Relaxed structures: R-3m KNdS2(10-14) on Fm-3m SrO(100)

4 cells of KNdS2(10-14) on 11 of SrO(100), with [1-210] along [01-3]; the film is strained by +3.5% and −3.3% in the plane and +0.2% along its normal. The learned potential PET-MAD placed the film on the substrate, for up to three pairs of terminations. DFT then relaxed up to 6 Å on each side of the interface, with the rest of the substrate held and the rest of the film rigid, and the same atoms of each slab alone.

The interface (24 K, 24 Nd, 77 O, 48 S and 77 Sr atoms), relaxed in r2SCAN+rVV10:
250
Lattice="3.6408 7.2816 0 -14.5632 10.9224 0 0 0 48" pbc="T T F"
Sr 0 0 7.052
O -1.821 1.816 7.123
Sr -3.641 3.641 7.052
Sr 0 3.641 7.052
O -5.462 5.457 7.123
O -1.821 5.457 7.123
O 1.819 5.457 7.123
Sr -7.282 7.282 7.052
Sr -3.641 7.282 7.052
Sr 0 7.282 7.052
O -9.103 9.098 7.123
O -5.462 9.098 7.123
O -1.822 9.098 7.123
Sr -10.923 10.922 7.052
Sr -7.282 10.922 7.052
Sr -3.641 10.922 7.052
O -12.744 12.738 7.123
O -9.103 12.738 7.123
O -5.462 12.738 7.123
Sr -10.923 14.563 7.052
Sr -7.282 14.563 7.052
O -9.103 16.379 7.123
O -0.001 0.001 9.604
Sr -1.82 1.822 9.602
O -3.642 3.642 9.604
O -0.001 3.642 9.604
Sr -5.461 5.463 9.602
Sr -1.82 5.463 9.602
Sr 1.821 5.463 9.602
O -7.283 7.283 9.604
O -3.642 7.283 9.604
O -0.001 7.283 9.604
Sr -9.102 9.104 9.602
Sr -5.461 9.104 9.602
Sr -1.82 9.104 9.602
O -10.924 10.924 9.604
O -7.283 10.924 9.604
O -3.642 10.924 9.604
Sr -12.742 12.744 9.602
Sr -9.102 12.744 9.602
Sr -5.461 12.744 9.602
O -10.924 14.565 9.604
O -7.283 14.565 9.604
Sr -9.102 16.385 9.602
Sr 0 0 12.184
O -1.82 1.82 12.184
Sr -3.641 3.641 12.184
Sr 0 3.641 12.184
O -5.461 5.461 12.184
O -1.82 5.461 12.184
O 1.82 5.461 12.184
Sr -7.282 7.282 12.184
Sr -3.641 7.282 12.184
Sr 0 7.282 12.184
O -9.102 9.102 12.184
O -5.461 9.102 12.184
O -1.82 9.102 12.184
Sr -10.922 10.922 12.184
Sr -7.282 10.922 12.184
Sr -3.641 10.922 12.184
O -12.743 12.743 12.184
O -9.102 12.743 12.184
O -5.461 12.743 12.184
Sr -10.922 14.563 12.184
Sr -7.282 14.563 12.184
O -9.102 16.384 12.184
O 0 0 14.758
Sr -1.82 1.82 14.758
O -3.641 3.641 14.758
O 0 3.641 14.758
Sr -5.461 5.461 14.758
Sr -1.82 5.461 14.758
Sr 1.82 5.461 14.758
O -7.282 7.282 14.758
O -3.641 7.282 14.758
O 0 7.282 14.758
Sr -9.102 9.102 14.758
Sr -5.461 9.102 14.758
Sr -1.82 9.102 14.758
O -10.922 10.922 14.758
O -7.282 10.922 14.758
O -3.641 10.922 14.758
Sr -12.743 12.743 14.758
Sr -9.102 12.743 14.758
Sr -5.461 12.743 14.758
O -10.922 14.563 14.758
O -7.282 14.563 14.758
Sr -9.102 16.384 14.758
Sr 0 0 17.333
O -1.82 1.82 17.333
Sr -3.641 3.641 17.333
Sr 0 3.641 17.333
O -5.461 5.461 17.333
O -1.82 5.461 17.333
O 1.82 5.461 17.333
Sr -7.282 7.282 17.333
Sr -3.641 7.282 17.333
Sr 0 7.282 17.333
O -9.102 9.102 17.333
O -5.461 9.102 17.333
O -1.82 9.102 17.333
Sr -10.922 10.922 17.333
Sr -7.282 10.922 17.333
Sr -3.641 10.922 17.333
O -12.743 12.743 17.333
O -9.102 12.743 17.333
O -5.461 12.743 17.333
Sr -10.922 14.563 17.333
Sr -7.282 14.563 17.333
O -9.102 16.384 17.333
Sr -1.802 1.81 19.894
O -3.627 3.618 19.891
O 0.01 3.705 19.923
Sr -5.462 5.437 19.861
Sr -1.819 5.492 19.91
Sr 1.818 5.461 19.872
O -7.285 7.285 19.934
O -3.707 7.329 19.949
O 0.036 7.263 19.941
Sr -9.104 9.133 19.892
Sr -5.483 9.118 19.905
Sr -1.825 9.073 19.925
O -10.933 10.947 19.9
O -3.709 10.884 19.941
Sr -5.444 12.734 19.892
Sr -12.763 12.761 19.888
Sr -9.104 12.772 19.932
O -10.963 14.584 19.926
Sr -9.106 16.355 19.893
O -10.943 18.145 19.905
O -7.224 10.965 19.964
O -7.212 14.517 19.953
O -5.429 5.353 22.202
O -1.752 1.835 22.316
O -1.884 5.53 22.34
O -9.139 9.199 22.269
O -12.84 12.735 22.29
O -9.031 16.302 22.291
Sr -3.598 3.635 22.379
O -1.788 9.045 22.374
Sr -11.006 10.935 22.399
O -9.133 12.795 22.386
Sr -0.074 3.66 22.504
Sr -3.712 7.168 22.546
Sr -7.256 7.279 22.462
Sr -14.498 10.908 22.473
Sr -7.218 14.672 22.537
Sr 0.002 7.369 22.578
Sr -3.503 10.837 22.582
Sr -7.435 11.011 22.61
Sr -10.917 14.487 22.579
O 1.797 5.482 23.041
O -5.72 9.153 22.989
O -5.21 12.757 23.048
S -5.505 6.423 25.291
Nd 1.878 5.471 25.368
Nd -6.085 9.077 25.367
Nd -4.705 12.781 25.374
S -10.031 17.419 25.392
S -3.552 10.165 25.527
S -11.815 13.732 25.49
S -0.838 4.431 25.627
S -9.056 8.176 25.586
K -2.185 7.324 25.678
S 0.97 8.167 25.668
S -7.321 11.71 25.653
K -8.715 14.572 25.724
Nd 0.13 1.806 25.828
K -4.151 3.679 25.777
K -10.407 10.952 25.767
S 1.748 5.49 28.396
S -6.403 9.11 28.366
S -4.641 12.767 28.354
S -0.036 1.83 28.507
K -5.111 6.325 28.517
Nd -9.067 8.144 28.51
Nd -0.901 4.545 28.571
Nd 0.882 8.128 28.565
K -13.234 9.94 28.6
K -3.273 10.002 28.611
Nd -7.262 11.763 28.55
K -11.369 13.661 28.625
S -3.604 3.558 28.748
S -1.813 7.199 28.72
S -10.002 10.833 28.749
S -8.163 14.469 28.73
S -0.938 4.484 31.413
S -9.13 8.125 31.413
S 0.882 8.125 31.413
S -7.31 11.766 31.413
K 0.418 1.751 31.575
Nd -3.675 3.57 31.576
K 2.239 5.392 31.575
Nd -1.855 7.211 31.576
K -5.953 9.033 31.575
Nd -10.047 10.852 31.576
K -4.133 12.674 31.575
Nd -8.226 14.493 31.576
S -4.594 6.302 31.741
S -12.785 9.943 31.741
S -2.773 9.943 31.741
S -10.965 13.584 31.741
S -3.716 3.494 34.432
S -1.896 7.135 34.432
S -10.088 10.775 34.432
S -8.267 14.416 34.432
K -0.54 4.402 34.595
Nd -4.633 6.221 34.595
K -8.731 8.043 34.595
K 1.281 8.043 34.595
Nd -12.825 9.862 34.595
Nd -2.813 9.862 34.595
K -6.911 11.684 34.595
Nd -11.004 13.502 34.595
S 0.82 1.671 34.761
S 2.641 5.312 34.761
S -5.551 8.953 34.761
S -3.731 12.593 34.761
S -4.721 6.269 37.522
S -12.912 9.909 37.522
S -2.9 9.909 37.522
S -11.092 13.55 37.522
Nd 0.748 1.67 37.687
K -3.378 3.504 37.662
Nd 2.568 5.311 37.687
K -1.558 7.144 37.662
Nd -5.624 8.951 37.687
K -9.749 10.785 37.662
Nd -3.803 12.592 37.687
K -7.929 14.426 37.662
S -0.197 4.374 37.775
S -8.389 8.015 37.775
S 1.623 8.015 37.775
S -6.569 11.656 37.775
S 0.579 1.735 40.563
Nd -0.37 4.44 40.59
S 2.399 5.376 40.563
Nd -8.562 8.081 40.59
Nd 1.451 8.081 40.59
S -5.793 9.016 40.563
Nd -6.741 11.722 40.59
S -3.973 12.657 40.563
S -2.98 3.442 40.838
K -4.357 6.22 40.779
S -1.16 7.082 40.838
K -12.549 9.86 40.779
K -2.536 9.86 40.779
S -9.352 10.723 40.838
K -10.728 13.501 40.779
S -7.531 14.364 40.838

The strained slab of R-3m KNdS2(10-14) alone (24 K, 24 Nd and 48 S atoms), relaxed in r2SCAN+rVV10:
96
Lattice="3.6408 7.2816 0 -14.5632 10.9224 0 0 0 28.8" pbc="T T F"
K -4.116 3.659 6.733
S -5.547 6.453 6.734
K -2.294 7.301 6.733
S -3.727 10.094 6.734
K -10.484 10.943 6.734
S -11.918 13.735 6.735
K -8.666 14.583 6.734
S -10.098 17.376 6.735
S -0.841 4.499 7.01
S -9.033 8.14 7.01
S 0.979 8.14 7.01
S -7.213 11.78 7.01
Nd 0.068 1.806 7.052
Nd 1.888 5.447 7.052
Nd -6.304 9.087 7.052
Nd -4.483 12.728 7.052
S -0.108 1.866 9.783
S 1.712 5.506 9.783
S -6.48 9.147 9.783
S -4.659 12.788 9.783
Nd -1.021 4.559 9.852
K -5.064 6.362 9.874
Nd -9.212 8.2 9.853
Nd 0.8 8.2 9.853
K -13.256 10.003 9.874
K -3.244 10.003 9.874
Nd -7.392 11.841 9.853
K -11.435 13.644 9.874
S -3.7 3.589 10.017
S -1.879 7.229 10.017
S -10.071 10.87 10.017
S -8.251 14.511 10.017
S -1.04 4.531 12.725
S -9.231 8.172 12.725
S 0.781 8.172 12.725
S -7.411 11.812 12.725
K 0.317 1.798 12.888
Nd -3.777 3.617 12.888
K 2.137 5.439 12.888
Nd -1.956 7.258 12.888
K -6.054 9.08 12.888
Nd -10.148 10.899 12.888
K -4.234 12.721 12.888
Nd -8.328 14.539 12.888
S -4.695 6.349 13.054
S -12.886 9.99 13.054
S -2.874 9.99 13.054
S -11.066 13.63 13.054
S -3.818 3.541 15.744
S -1.997 7.181 15.744
S -10.189 10.822 15.744
S -8.369 14.463 15.744
K -0.641 4.449 15.907
Nd -4.734 6.268 15.908
K -8.832 8.09 15.907
K 1.18 8.09 15.907
Nd -12.926 9.909 15.908
Nd -2.914 9.909 15.908
K -7.012 11.73 15.907
Nd -11.106 13.549 15.908
S 0.719 1.718 16.073
S 2.539 5.359 16.073
S -5.652 8.999 16.073
S -3.832 12.64 16.073
S -4.822 6.316 18.834
S -13.014 9.956 18.834
S -3.002 9.956 18.834
S -11.193 13.597 18.834
Nd 0.646 1.716 18.999
K -3.479 3.55 18.974
Nd 2.467 5.357 18.999
K -1.659 7.191 18.974
Nd -5.725 8.998 18.999
K -9.851 10.832 18.974
Nd -3.905 12.639 18.999
K -8.03 14.473 18.974
S -0.299 4.421 19.087
S -8.49 8.062 19.087
S 1.522 8.062 19.087
S -6.67 11.703 19.087
S 0.477 1.782 21.875
Nd -0.471 4.487 21.902
S 2.298 5.422 21.875
Nd -8.663 8.128 21.902
Nd 1.349 8.128 21.902
S -5.894 9.063 21.875
Nd -6.842 11.768 21.902
S -4.074 12.704 21.875
K -4.458 6.266 22.092
K -12.65 9.907 22.092
K -2.638 9.907 22.092
K -10.829 13.548 22.092
S -3.082 3.489 22.15
S -1.261 7.129 22.15
S -9.453 10.77 22.15
S -7.633 14.411 22.15
